Relaxed structures from a DFT study of the etch step *Ti + *OH + HBr(g) → *Ti-Br + H2O(g) (HBr turning OH into H2O, with its Br going to Ti; once the site has reacted with 1 HBr) on bare tetragonal SrTiO3(001), TiO2-ended

They can include metastable forms and reference structures, such as a clean host or a free molecule. Learned potentials proposed many of the starting structures, and made any amorphous part.

A slab (BrHO64Sr16Ti24), relaxed in r2SCAN+rVV10 with the first 40 atoms held:
106
Lattice="11.0046 0 0 0 11.0046 0 0 0 25" pbc="T T F"
O 1.368 1.44 6.019
O 4.113 1.425 6.011
O 6.871 1.44 6.019
O 9.615 1.425 6.011
O 1.376 4.192 6.007
O 4.133 4.176 6
O 6.878 4.192 6.007
O 9.636 4.176 6
O 1.368 6.943 6.019
O 4.113 6.928 6.011
O 6.871 6.943 6.019
O 9.615 6.928 6.011
O 1.376 9.694 6.007
O 4.133 9.679 6
O 6.878 9.694 6.007
O 9.636 9.679 6
Ti 2.747 2.672 6.094
Ti 8.249 2.672 6.094
Ti 5.495 5.42 6.092
Ti 10.997 5.42 6.092
Ti 2.747 8.175 6.094
Ti 8.249 8.175 6.094
Ti 5.495 10.922 6.092
Ti 10.997 10.922 6.092
Sr -0.001 2.709 7.84
Sr 5.502 2.709 7.84
Sr 2.739 5.46 7.839
Sr 8.241 5.46 7.839
Sr -0.001 8.211 7.84
Sr 5.502 8.211 7.84
Sr 2.739 10.963 7.839
Sr 8.241 10.963 7.839
O 5.492 0.015 7.94
O 10.994 0.015 7.94
O 2.755 2.787 7.94
O 8.258 2.787 7.94
O 5.492 5.518 7.94
O 10.994 5.518 7.94
O 2.755 8.29 7.94
O 8.258 8.29 7.94
O 6.992 6.802 9.846
O 1.477 1.276 9.853
O 6.995 1.296 9.872
O 4.253 1.491 9.894
O 9.74 1.506 9.902
Ti 8.247 2.68 9.893
O 1.27 4.053 9.904
O 6.78 4.056 9.905
O 9.526 4.257 9.909
Ti 5.479 5.44 9.887
Ti 10.965 5.449 9.889
O 1.485 6.798 9.879
O 4.233 7.013 9.886
O 9.74 7.01 9.889
Ti 2.734 8.183 9.888
Ti 8.214 8.204 9.88
O 1.274 9.546 9.894
O 6.793 9.55 9.892
O 4.03 9.755 9.925
O 9.539 9.76 9.948
Ti 5.448 10.976 9.887
Ti 10.993 10.951 9.888
Ti 2.708 2.698 9.991
O 4.037 4.259 9.957
O 5.548 0.007 11.843
O 2.7 2.672 11.846
O 8.259 2.741 11.847
O 0.003 5.533 11.847
O 5.571 5.598 11.844
O 0.07 0.042 11.873
Sr 2.721 0.021 11.922
Sr 5.448 2.742 11.93
Sr 2.711 5.476 11.937
Sr 8.234 5.484 11.904
O 2.74 8.248 11.852
O 8.226 8.213 11.853
Sr 10.976 8.226 11.9
Sr 5.453 8.287 11.899
Sr 8.195 10.999 11.906
Sr 0.013 2.752 11.961
O 4.168 4.149 13.647
Ti 5.408 0.019 13.693
O 4.17 1.36 13.726
Ti 8.159 2.76 13.689
O 1.415 4.073 13.717
Ti 10.906 5.515 13.696
Ti 5.498 5.602 13.675
Ti 2.659 8.245 13.695
Ti 8.166 8.266 13.686
O 9.652 9.594 13.74
Ti 10.866 10.958 13.697
O 6.94 1.364 13.787
O 9.71 1.36 13.768
O 6.909 4.112 13.753
O 9.676 4.119 13.758
O 1.43 6.85 13.783
O 4.181 6.871 13.783
O 6.925 6.853 13.837
O 9.672 6.863 13.78
O 1.411 9.599 13.816
O 4.166 9.636 13.759
O 6.925 9.6 13.774
Ti 2.821 2.957 14.005
O 1.486 1.218 14.059
H 2.092 0.649 14.557
Br 2.981 2.9 16.432

A slab (Br2H2O64Sr16Ti24), relaxed in r2SCAN+rVV10 with the first 40 atoms held:
108
Lattice="11.0046 0 0 0 11.0046 0 0 0 25" pbc="T T F"
O 1.368 1.44 6.019
O 4.113 1.425 6.011
O 6.871 1.44 6.019
O 9.615 1.425 6.011
O 1.376 4.192 6.007
O 4.133 4.176 6
O 6.878 4.192 6.007
O 9.636 4.176 6
O 1.368 6.943 6.019
O 4.113 6.928 6.011
O 6.871 6.943 6.019
O 9.615 6.928 6.011
O 1.376 9.694 6.007
O 4.133 9.679 6
O 6.878 9.694 6.007
O 9.636 9.679 6
Ti 2.747 2.672 6.094
Ti 8.249 2.672 6.094
Ti 5.495 5.42 6.092
Ti 10.997 5.42 6.092
Ti 2.747 8.175 6.094
Ti 8.249 8.175 6.094
Ti 5.495 10.922 6.092
Ti 10.997 10.922 6.092
Sr -0.001 2.709 7.84
Sr 5.502 2.709 7.84
Sr 2.739 5.46 7.839
Sr 8.241 5.46 7.839
Sr -0.001 8.211 7.84
Sr 5.502 8.211 7.84
Sr 2.739 10.963 7.839
Sr 8.241 10.963 7.839
O 5.492 0.015 7.94
O 10.994 0.015 7.94
O 2.755 2.787 7.94
O 8.258 2.787 7.94
O 5.492 5.518 7.94
O 10.994 5.518 7.94
O 2.755 8.29 7.94
O 8.258 8.29 7.94
O 1.501 1.267 9.839
Ti 10.947 0.005 9.886
O 7.008 1.272 9.864
O 4.255 1.474 9.904
O 9.762 1.481 9.884
Ti 8.184 2.729 9.891
O 1.291 4.038 9.914
O 6.807 4.024 9.907
O 9.554 4.233 9.922
Ti 10.936 5.492 9.888
O 1.497 6.785 9.871
O 7.009 6.785 9.858
O 4.239 6.99 9.895
O 9.754 6.993 9.88
Ti 2.685 8.229 9.884
Ti 8.185 8.227 9.879
O 1.299 9.536 9.895
O 6.81 9.535 9.89
O 4.052 9.733 9.921
Ti 5.434 11.001 9.887
Ti 2.682 2.731 9.953
O 4.044 4.22 9.959
Ti 5.433 5.496 9.952
O 9.565 9.74 9.957
O 8.288 2.691 11.835
O 0.011 5.552 11.846
O 5.552 5.551 11.838
O 8.246 8.22 11.848
O 2.728 8.252 11.849
O 5.553 11.001 11.842
Sr 2.724 0.012 11.885
Sr 8.192 0.007 11.902
O 0.096 0.069 11.874
O 2.678 2.64 11.873
Sr 5.454 2.779 11.929
Sr 10.969 2.782 11.914
Sr 2.724 5.52 11.927
Sr 8.194 5.491 11.916
Sr 10.966 8.25 11.893
Sr 5.448 8.266 11.911
O 4.133 4.135 13.644
Ti 5.415 0.016 13.686
O 4.168 1.348 13.731
Ti 8.154 2.764 13.683
O 1.386 4.065 13.709
O 6.915 4.087 13.672
O 9.662 4.135 13.743
Ti 10.899 5.527 13.689
O 4.171 6.873 13.724
Ti 2.651 8.261 13.693
Ti 8.181 8.28 13.677
O 9.654 9.612 13.724
Ti 10.875 10.981 13.699
O 6.943 1.352 13.791
O 9.733 1.375 13.781
Ti 2.792 2.934 13.833
Ti 5.486 5.63 13.826
O 1.429 6.856 13.797
O 6.911 6.857 13.779
O 9.663 6.877 13.79
O 1.412 9.611 13.808
O 4.166 9.627 13.763
O 6.927 9.595 13.777
O 1.499 1.216 14.148
H 2.138 0.607 14.546
H 4.238 4.122 16.443
Br 5.482 5.323 16.422
Br 3.018 2.976 16.475

A slab (Br2H2O64Sr16Ti24), relaxed in r2SCAN+rVV10 with the first 40 atoms held:
108
Lattice="11.0046 0 0 0 11.0046 0 0 0 25" pbc="T T F"
O 1.368 1.44 6.019
O 4.113 1.425 6.011
O 6.871 1.44 6.019
O 9.615 1.425 6.011
O 1.376 4.192 6.007
O 4.133 4.176 6
O 6.878 4.192 6.007
O 9.636 4.176 6
O 1.368 6.943 6.019
O 4.113 6.928 6.011
O 6.871 6.943 6.019
O 9.615 6.928 6.011
O 1.376 9.694 6.007
O 4.133 9.679 6
O 6.878 9.694 6.007
O 9.636 9.679 6
Ti 2.747 2.672 6.094
Ti 8.249 2.672 6.094
Ti 5.495 5.42 6.092
Ti 10.997 5.42 6.092
Ti 2.747 8.175 6.094
Ti 8.249 8.175 6.094
Ti 5.495 10.922 6.092
Ti 10.997 10.922 6.092
Sr -0.001 2.709 7.84
Sr 5.502 2.709 7.84
Sr 2.739 5.46 7.839
Sr 8.241 5.46 7.839
Sr -0.001 8.211 7.84
Sr 5.502 8.211 7.84
Sr 2.739 10.963 7.839
Sr 8.241 10.963 7.839
O 5.492 0.015 7.94
O 10.994 0.015 7.94
O 2.755 2.787 7.94
O 8.258 2.787 7.94
O 5.492 5.518 7.94
O 10.994 5.518 7.94
O 2.755 8.29 7.94
O 8.258 8.29 7.94
O 1.484 1.291 9.884
O 6.992 1.295 9.876
O 4.247 1.48 9.893
O 9.736 1.495 9.903
Ti 8.224 2.699 9.89
O 1.291 4.051 9.912
O 6.793 4.054 9.898
O 4.05 4.244 9.926
O 9.542 4.243 9.903
Ti 5.46 5.46 9.88
Ti 10.946 5.471 9.89
O 1.488 6.793 9.874
O 6.992 6.797 9.87
O 4.24 6.993 9.881
O 9.741 6.994 9.887
Ti 2.71 8.202 9.885
Ti 8.203 8.221 9.879
O 1.3 9.545 9.901
O 6.803 9.545 9.888
O 4.049 9.737 9.914
O 9.544 9.737 9.925
Ti 5.441 10.987 9.886
Ti 10.963 10.967 9.94
Ti 2.698 2.719 9.957
O 8.251 2.761 11.841
O 11.003 5.534 11.843
O 2.768 8.22 11.84
O 5.544 11.002 11.839
O 0.028 0.004 11.864
Sr 8.208 0 11.913
O 2.762 2.722 11.861
Sr 5.46 2.746 11.922
Sr 2.71 5.503 11.911
O 5.535 5.548 11.851
Sr 8.227 5.485 11.898
O 8.24 8.227 11.855
Sr 5.447 8.28 11.89
Sr 10.969 8.256 11.915
Sr 2.703 11.004 11.878
Sr 11.002 2.73 11.952
Ti 5.406 0.008 13.686
O 4.185 1.355 13.738
O 9.695 1.363 13.715
Ti 8.153 2.766 13.687
O 1.41 4.077 13.701
Ti 10.901 5.524 13.688
Ti 5.489 5.597 13.682
Ti 2.654 8.253 13.687
Ti 8.156 8.26 13.686
O 1.414 9.588 13.737
O 1.525 1.233 13.85
O 6.942 1.365 13.774
O 4.169 4.131 13.757
O 6.909 4.113 13.761
O 9.678 4.12 13.764
O 1.428 6.845 13.777
O 6.919 6.848 13.814
O 4.183 6.86 13.786
O 9.664 6.867 13.779
O 4.163 9.626 13.756
O 6.918 9.596 13.776
O 9.636 9.597 13.768
Ti 10.827 10.957 13.811
Ti 2.8 2.934 13.856
H 2.093 0.664 14.392
Br 0.149 0.16 16.498
H 1.281 1.351 16.47
Br 2.599 2.587 16.464

A slab (Br2H2O64Sr16Ti24), relaxed in r2SCAN+rVV10 with the first 40 atoms held:
108
Lattice="11.0046 0 0 0 11.0046 0 0 0 25" pbc="T T F"
O 1.368 1.44 6.019
O 4.113 1.425 6.011
O 6.871 1.44 6.019
O 9.615 1.425 6.011
O 1.376 4.192 6.007
O 4.133 4.176 6
O 6.878 4.192 6.007
O 9.636 4.176 6
O 1.368 6.943 6.019
O 4.113 6.928 6.011
O 6.871 6.943 6.019
O 9.615 6.928 6.011
O 1.376 9.694 6.007
O 4.133 9.679 6
O 6.878 9.694 6.007
O 9.636 9.679 6
Ti 2.747 2.672 6.094
Ti 8.249 2.672 6.094
Ti 5.495 5.42 6.092
Ti 10.997 5.42 6.092
Ti 2.747 8.175 6.094
Ti 8.249 8.175 6.094
Ti 5.495 10.922 6.092
Ti 10.997 10.922 6.092
Sr -0.001 2.709 7.84
Sr 5.502 2.709 7.84
Sr 2.739 5.46 7.839
Sr 8.241 5.46 7.839
Sr -0.001 8.211 7.84
Sr 5.502 8.211 7.84
Sr 2.739 10.963 7.839
Sr 8.241 10.963 7.839
O 5.492 0.015 7.94
O 10.994 0.015 7.94
O 2.755 2.787 7.94
O 8.258 2.787 7.94
O 5.492 5.518 7.94
O 10.994 5.518 7.94
O 2.755 8.29 7.94
O 8.258 8.29 7.94
O 1.512 1.263 9.831
Ti 10.949 0.006 9.887
O 7.014 1.264 9.865
O 4.259 1.477 9.907
O 9.771 1.488 9.883
Ti 2.68 2.741 9.92
Ti 8.182 2.728 9.891
O 1.287 4.025 9.914
O 6.803 4.013 9.905
O 9.549 4.24 9.924
Ti 10.928 5.5 9.89
O 1.501 6.778 9.872
O 7.016 6.782 9.863
O 4.236 6.997 9.893
O 9.763 6.998 9.88
Ti 2.69 8.221 9.883
Ti 8.179 8.231 9.883
O 1.297 9.534 9.903
O 6.806 9.531 9.896
O 4.049 9.739 9.92
Ti 5.431 11.003 9.887
O 4.028 4.212 9.958
Ti 5.435 5.494 9.98
O 9.564 9.749 9.957
O 5.539 0.008 11.849
O 8.288 2.688 11.838
O 0.017 5.548 11.847
O 5.537 5.537 11.821
O 8.263 8.233 11.845
Sr 8.192 0.005 11.909
O 0.108 0.09 11.88
O 2.663 2.618 11.884
Sr 5.463 2.789 11.929
Sr 10.954 2.788 11.905
Sr 2.74 5.533 11.935
Sr 8.174 5.493 11.926
Sr 5.449 8.238 11.93
O 2.73 8.252 11.852
Sr 10.967 8.253 11.897
Sr 2.73 10.996 11.861
O 4.127 4.121 13.641
Ti 5.418 0.009 13.689
Ti 8.148 2.769 13.687
O 1.377 4.056 13.732
O 6.911 4.092 13.67
O 9.656 4.141 13.746
Ti 10.897 5.525 13.685
O 4.165 6.865 13.725
O 6.904 6.868 13.735
Ti 2.655 8.258 13.696
Ti 8.174 8.268 13.675
O 9.662 9.621 13.726
Ti 10.878 10.984 13.705
O 4.153 1.344 13.775
O 6.937 1.357 13.796
O 9.738 1.383 13.797
Ti 2.791 2.911 13.756
O 1.422 6.865 13.8
O 9.66 6.88 13.789
O 1.426 9.627 13.805
O 4.173 9.621 13.77
O 6.93 9.604 13.775
Ti 5.478 5.623 13.947
O 1.498 1.227 14.243
H 2.161 0.582 14.534
Br 5.526 5.393 16.384
Br 2.948 3.106 16.615
H 1.787 2.272 16.658

A slab (BrHO64Sr16Ti24), relaxed in r2SCAN+rVV10 with the first 40 atoms held:
106
Lattice="11.0046 0 0 0 11.0046 0 0 0 25" pbc="T T F"
O 1.368 1.44 6.019
O 4.113 1.425 6.011
O 6.871 1.44 6.019
O 9.615 1.425 6.011
O 1.376 4.192 6.007
O 4.133 4.176 6
O 6.878 4.192 6.007
O 9.636 4.176 6
O 1.368 6.943 6.019
O 4.113 6.928 6.011
O 6.871 6.943 6.019
O 9.615 6.928 6.011
O 1.376 9.694 6.007
O 4.133 9.679 6
O 6.878 9.694 6.007
O 9.636 9.679 6
Ti 2.747 2.672 6.094
Ti 8.249 2.672 6.094
Ti 5.495 5.42 6.092
Ti 10.997 5.42 6.092
Ti 2.747 8.175 6.094
Ti 8.249 8.175 6.094
Ti 5.495 10.922 6.092
Ti 10.997 10.922 6.092
Sr -0.001 2.709 7.84
Sr 5.502 2.709 7.84
Sr 2.739 5.46 7.839
Sr 8.241 5.46 7.839
Sr -0.001 8.211 7.84
Sr 5.502 8.211 7.84
Sr 2.739 10.963 7.839
Sr 8.241 10.963 7.839
O 5.492 0.015 7.94
O 10.994 0.015 7.94
O 2.755 2.787 7.94
O 8.258 2.787 7.94
O 5.492 5.518 7.94
O 10.994 5.518 7.94
O 2.755 8.29 7.94
O 8.258 8.29 7.94
O 1.505 1.275 9.828
O 7.005 1.272 9.865
O 4.248 1.478 9.906
O 9.762 1.484 9.886
Ti 2.688 2.736 9.894
Ti 8.186 2.722 9.891
O 1.294 4.033 9.909
O 6.807 4.021 9.9
O 9.555 4.234 9.927
Ti 10.932 5.494 9.892
O 1.493 6.788 9.871
O 7.007 6.792 9.863
O 4.228 6.994 9.894
O 9.755 6.992 9.885
Ti 2.696 8.214 9.884
Ti 8.184 8.225 9.887
O 1.303 9.546 9.9
O 6.809 9.543 9.901
O 4.054 9.737 9.918
Ti 5.438 10.995 9.89
Ti 10.954 11.001 9.891
O 4.028 4.208 9.956
Ti 5.44 5.487 9.983
O 9.57 9.745 9.96
O 8.279 2.693 11.838
O 5.535 5.531 11.817
O 8.26 8.233 11.846
O 5.53 0.02 11.853
Sr 8.195 0.002 11.915
O 0.118 0.093 11.882
O 2.654 2.619 11.883
Sr 5.476 2.789 11.933
Sr 10.944 2.785 11.896
O 0.031 5.539 11.85
Sr 2.747 5.534 11.939
Sr 8.169 5.489 11.934
Sr 5.452 8.227 11.938
Sr 10.967 8.25 11.904
O 2.729 8.258 11.851
Sr 2.732 10.984 11.859
O 4.125 4.111 13.646
Ti 5.419 0.005 13.693
Ti 8.149 2.765 13.691
Ti 2.781 2.884 13.706
O 6.911 4.091 13.68
O 9.656 4.143 13.736
Ti 10.9 5.517 13.69
O 4.163 6.862 13.72
O 6.903 6.868 13.736
Ti 2.655 8.256 13.698
Ti 8.167 8.256 13.679
O 9.667 9.628 13.721
Ti 10.882 10.986 13.71
O 4.158 1.351 13.805
O 6.943 1.356 13.794
O 9.742 1.388 13.785
O 1.383 4.052 13.766
O 1.425 6.868 13.796
O 9.664 6.88 13.787
O 1.433 9.633 13.808
O 4.177 9.622 13.767
O 6.93 9.606 13.774
Ti 5.461 5.604 13.973
O 1.522 1.247 14.245
H 2.169 0.597 14.56
Br 5.489 5.41 16.384

A slab (Br2O63Sr16Ti24), relaxed in r2SCAN+rVV10 with the first 40 atoms held:
105
Lattice="11.0046 0 0 0 11.0046 0 0 0 25" pbc="T T F"
O 1.368 1.44 6.019
O 4.113 1.425 6.011
O 6.871 1.44 6.019
O 9.615 1.425 6.011
O 1.376 4.192 6.007
O 4.133 4.176 6
O 6.878 4.192 6.007
O 9.636 4.176 6
O 1.368 6.943 6.019
O 4.113 6.928 6.011
O 6.871 6.943 6.019
O 9.615 6.928 6.011
O 1.376 9.694 6.007
O 4.133 9.679 6
O 6.878 9.694 6.007
O 9.636 9.679 6
Ti 2.747 2.672 6.094
Ti 8.249 2.672 6.094
Ti 5.495 5.42 6.092
Ti 10.997 5.42 6.092
Ti 2.747 8.175 6.094
Ti 8.249 8.175 6.094
Ti 5.495 10.922 6.092
Ti 10.997 10.922 6.092
Sr -0.001 2.709 7.84
Sr 5.502 2.709 7.84
Sr 2.739 5.46 7.839
Sr 8.241 5.46 7.839
Sr -0.001 8.211 7.84
Sr 5.502 8.211 7.84
Sr 2.739 10.963 7.839
Sr 8.241 10.963 7.839
O 5.492 0.015 7.94
O 10.994 0.015 7.94
O 2.755 2.787 7.94
O 8.258 2.787 7.94
O 5.492 5.518 7.94
O 10.994 5.518 7.94
O 2.755 8.29 7.94
O 8.258 8.29 7.94
O 1.48 1.259 9.805
O 7.006 6.8 9.799
Ti 10.958 0.015 9.917
O 6.991 1.292 9.865
O 4.248 1.47 9.882
O 9.74 1.477 9.91
Ti 8.193 2.733 9.888
O 6.809 4.05 9.893
O 1.293 4.054 9.902
O 9.555 4.226 9.921
Ti 5.439 5.504 9.895
Ti 10.959 5.464 9.885
O 1.482 6.792 9.862
O 4.242 6.978 9.862
O 9.74 6.982 9.898
Ti 2.68 8.227 9.886
Ti 8.199 8.212 9.881
O 1.308 9.535 9.922
O 6.816 9.556 9.907
O 4.059 9.726 9.932
Ti 5.438 10.996 9.877
Ti 2.681 2.698 10.01
O 4.072 4.229 10.019
O 9.576 9.733 10
O 5.526 0.038 11.847
O 2.624 2.584 11.847
O 8.226 2.74 11.839
O 5.666 5.688 11.833
O 2.78 8.181 11.835
Sr 8.167 0.01 11.895
O 0.139 0.123 11.904
Sr 5.466 2.739 11.865
O 0.03 5.522 11.853
Sr 2.685 5.495 11.905
Sr 8.246 5.486 11.9
O 8.191 8.167 11.861
Sr 10.96 8.223 11.89
Sr 5.43 8.312 11.878
Sr 2.727 11.002 11.906
Sr 10.987 2.775 11.951
O 4.195 4.181 13.406
Ti 5.378 0.048 13.692
O 9.643 1.325 13.691
O 4.116 1.405 13.733
Ti 8.142 2.757 13.686
O 1.468 4.048 13.738
O 6.906 4.115 13.747
Ti 10.913 5.509 13.705
Ti 5.517 5.631 13.668
Ti 2.647 8.247 13.679
Ti 8.126 8.258 13.689
O 1.39 9.587 13.653
O 6.899 9.601 13.748
O 9.623 9.568 13.743
O 4.148 9.656 13.737
Ti 10.803 10.911 13.736
O 6.898 1.371 13.798
O 9.686 4.1 13.753
O 1.437 6.85 13.801
O 9.682 6.846 13.768
O 4.199 6.874 13.784
O 6.942 6.847 13.922
Ti 2.965 3.052 14.06
Br 1.285 1.149 15.358
Br 3.603 3.614 16.354

A slab (Br2O63Sr16Ti24), relaxed in r2SCAN+rVV10 with the first 40 atoms held:
105
Lattice="11.0046 0 0 0 11.0046 0 0 0 25" pbc="T T F"
O 1.368 1.44 6.019
O 4.113 1.425 6.011
O 6.871 1.44 6.019
O 9.615 1.425 6.011
O 1.376 4.192 6.007
O 4.133 4.176 6
O 6.878 4.192 6.007
O 9.636 4.176 6
O 1.368 6.943 6.019
O 4.113 6.928 6.011
O 6.871 6.943 6.019
O 9.615 6.928 6.011
O 1.376 9.694 6.007
O 4.133 9.679 6
O 6.878 9.694 6.007
O 9.636 9.679 6
Ti 2.747 2.672 6.094
Ti 8.249 2.672 6.094
Ti 5.495 5.42 6.092
Ti 10.997 5.42 6.092
Ti 2.747 8.175 6.094
Ti 8.249 8.175 6.094
Ti 5.495 10.922 6.092
Ti 10.997 10.922 6.092
Sr -0.001 2.709 7.84
Sr 5.502 2.709 7.84
Sr 2.739 5.46 7.839
Sr 8.241 5.46 7.839
Sr -0.001 8.211 7.84
Sr 5.502 8.211 7.84
Sr 2.739 10.963 7.839
Sr 8.241 10.963 7.839
O 5.492 0.015 7.94
O 10.994 0.015 7.94
O 2.755 2.787 7.94
O 8.258 2.787 7.94
O 5.492 5.518 7.94
O 10.994 5.518 7.94
O 2.755 8.29 7.94
O 8.258 8.29 7.94
O 1.481 1.289 9.81
O 6.985 6.8 9.795
O 6.978 1.3 9.86
O 4.241 1.466 9.894
O 9.719 1.476 9.897
Ti 8.208 2.714 9.884
O 1.306 4.065 9.905
O 6.812 4.058 9.903
O 9.562 4.219 9.928
Ti 5.452 5.495 9.884
Ti 10.958 5.473 9.884
O 1.476 6.799 9.863
O 4.23 6.969 9.877
O 9.728 6.975 9.892
Ti 2.684 8.227 9.876
Ti 8.199 8.216 9.879
O 1.317 9.542 9.901
O 6.819 9.56 9.892
O 4.067 9.718 9.927
Ti 5.45 10.998 9.874
Ti 10.964 0.003 9.992
Ti 2.681 2.706 9.988
O 4.074 4.223 10.017
O 9.568 9.712 10.021
O 5.549 0.021 11.839
O 8.228 2.721 11.841
O 0.028 5.546 11.843
O 5.637 5.653 11.848
O 2.758 8.211 11.836
Sr 5.424 8.313 11.849
Sr 2.725 10.991 11.849
Sr 8.201 0.012 11.911
O 0.145 0.121 11.87
O 2.644 2.607 11.874
Sr 5.475 2.753 11.875
Sr 10.964 2.76 11.915
Sr 2.694 5.518 11.906
Sr 8.241 5.472 11.883
O 8.134 8.118 11.855
Sr 10.963 8.242 11.88
O 4.2 4.184 13.608
O 9.584 9.562 13.618
Ti 5.381 0.028 13.677
O 9.734 1.347 13.695
O 4.07 1.353 13.677
Ti 8.15 2.751 13.689
O 1.419 4.037 13.689
O 6.913 4.097 13.737
O 9.671 4.119 13.732
Ti 10.903 5.506 13.691
Ti 5.519 5.654 13.674
Ti 8.11 8.233 13.68
Ti 2.64 8.284 13.678
O 4.161 9.64 13.729
O 1.419 9.697 13.665
O 6.905 1.359 13.8
O 1.43 6.897 13.796
O 4.191 6.89 13.762
O 9.675 6.857 13.758
O 6.89 9.581 13.751
Ti 2.927 3.005 13.932
Ti 10.761 10.837 13.922
O 6.937 6.824 13.967
Br 2.821 2.702 16.311
Br 0.1 10.964 16.297

A slab (Br2O63Sr16Ti24), relaxed in r2SCAN+rVV10 with the first 40 atoms held:
105
Lattice="11.0046 0 0 0 11.0046 0 0 0 25" pbc="T T F"
O 1.368 1.44 6.019
O 4.113 1.425 6.011
O 6.871 1.44 6.019
O 9.615 1.425 6.011
O 1.376 4.192 6.007
O 4.133 4.176 6
O 6.878 4.192 6.007
O 9.636 4.176 6
O 1.368 6.943 6.019
O 4.113 6.928 6.011
O 6.871 6.943 6.019
O 9.615 6.928 6.011
O 1.376 9.694 6.007
O 4.133 9.679 6
O 6.878 9.694 6.007
O 9.636 9.679 6
Ti 2.747 2.672 6.094
Ti 8.249 2.672 6.094
Ti 5.495 5.42 6.092
Ti 10.997 5.42 6.092
Ti 2.747 8.174 6.094
Ti 8.249 8.174 6.094
Ti 5.495 10.922 6.092
Ti 10.997 10.922 6.092
Sr -0.001 2.709 7.84
Sr 5.502 2.709 7.84
Sr 2.739 5.46 7.839
Sr 8.241 5.46 7.839
Sr -0.001 8.211 7.84
Sr 5.502 8.211 7.84
Sr 2.739 10.963 7.839
Sr 8.241 10.963 7.839
O 5.492 0.016 7.94
O 10.994 0.016 7.94
O 2.755 2.787 7.94
O 8.258 2.787 7.94
O 5.492 5.518 7.94
O 10.994 5.518 7.94
O 2.755 8.29 7.94
O 8.258 8.29 7.94
O 1.458 1.28 9.805
O 6.983 6.824 9.799
O 6.973 1.312 9.869
O 4.235 1.475 9.882
O 9.721 1.495 9.911
Ti 8.249 2.688 9.888
O 1.285 4.067 9.899
O 6.793 4.074 9.89
O 9.54 4.243 9.916
Ti 10.978 5.444 9.884
Ti 5.484 5.451 9.894
O 1.462 6.81 9.864
O 4.218 6.991 9.861
O 9.724 6.996 9.899
Ti 2.733 8.183 9.884
Ti 8.22 8.197 9.88
O 1.288 9.555 9.916
O 6.801 9.573 9.904
O 4.042 9.738 9.931
Ti 0.002 10.965 9.915
Ti 5.455 10.975 9.876
Ti 2.704 2.682 10.009
O 4.059 4.239 10.017
O 9.556 9.751 9.996
O 5.521 0.037 11.848
O 2.622 2.585 11.846
O 8.219 2.756 11.838
O 5.66 5.692 11.831
O 2.77 8.194 11.835
Sr 8.174 0.002 11.894
O 0.138 0.121 11.903
Sr 5.477 2.726 11.864
O 0.026 5.521 11.851
Sr 2.694 5.492 11.908
Sr 8.252 5.481 11.899
O 8.186 8.177 11.86
Sr 10.973 8.213 11.89
Sr 5.44 8.303 11.878
Sr 2.735 10.995 11.907
Sr 10.999 2.766 11.952
O 4.201 4.174 13.402
Ti 5.38 0.042 13.693
O 9.641 1.324 13.684
O 4.116 1.401 13.735
Ti 8.143 2.756 13.684
O 1.475 4.051 13.736
Ti 10.914 5.505 13.704
Ti 5.518 5.627 13.666
Ti 2.647 8.247 13.681
Ti 8.128 8.257 13.689
O 1.393 9.591 13.661
O 9.626 9.566 13.743
O 4.152 9.652 13.739
Ti 10.805 10.909 13.735
O 6.897 1.375 13.793
O 6.909 4.12 13.751
O 9.692 4.098 13.755
O 9.681 6.844 13.764
O 1.436 6.853 13.798
O 4.195 6.87 13.78
O 6.902 9.605 13.754
O 6.938 6.851 13.916
Ti 2.969 3.049 14.058
Br 1.279 1.159 15.356
Br 3.611 3.615 16.35
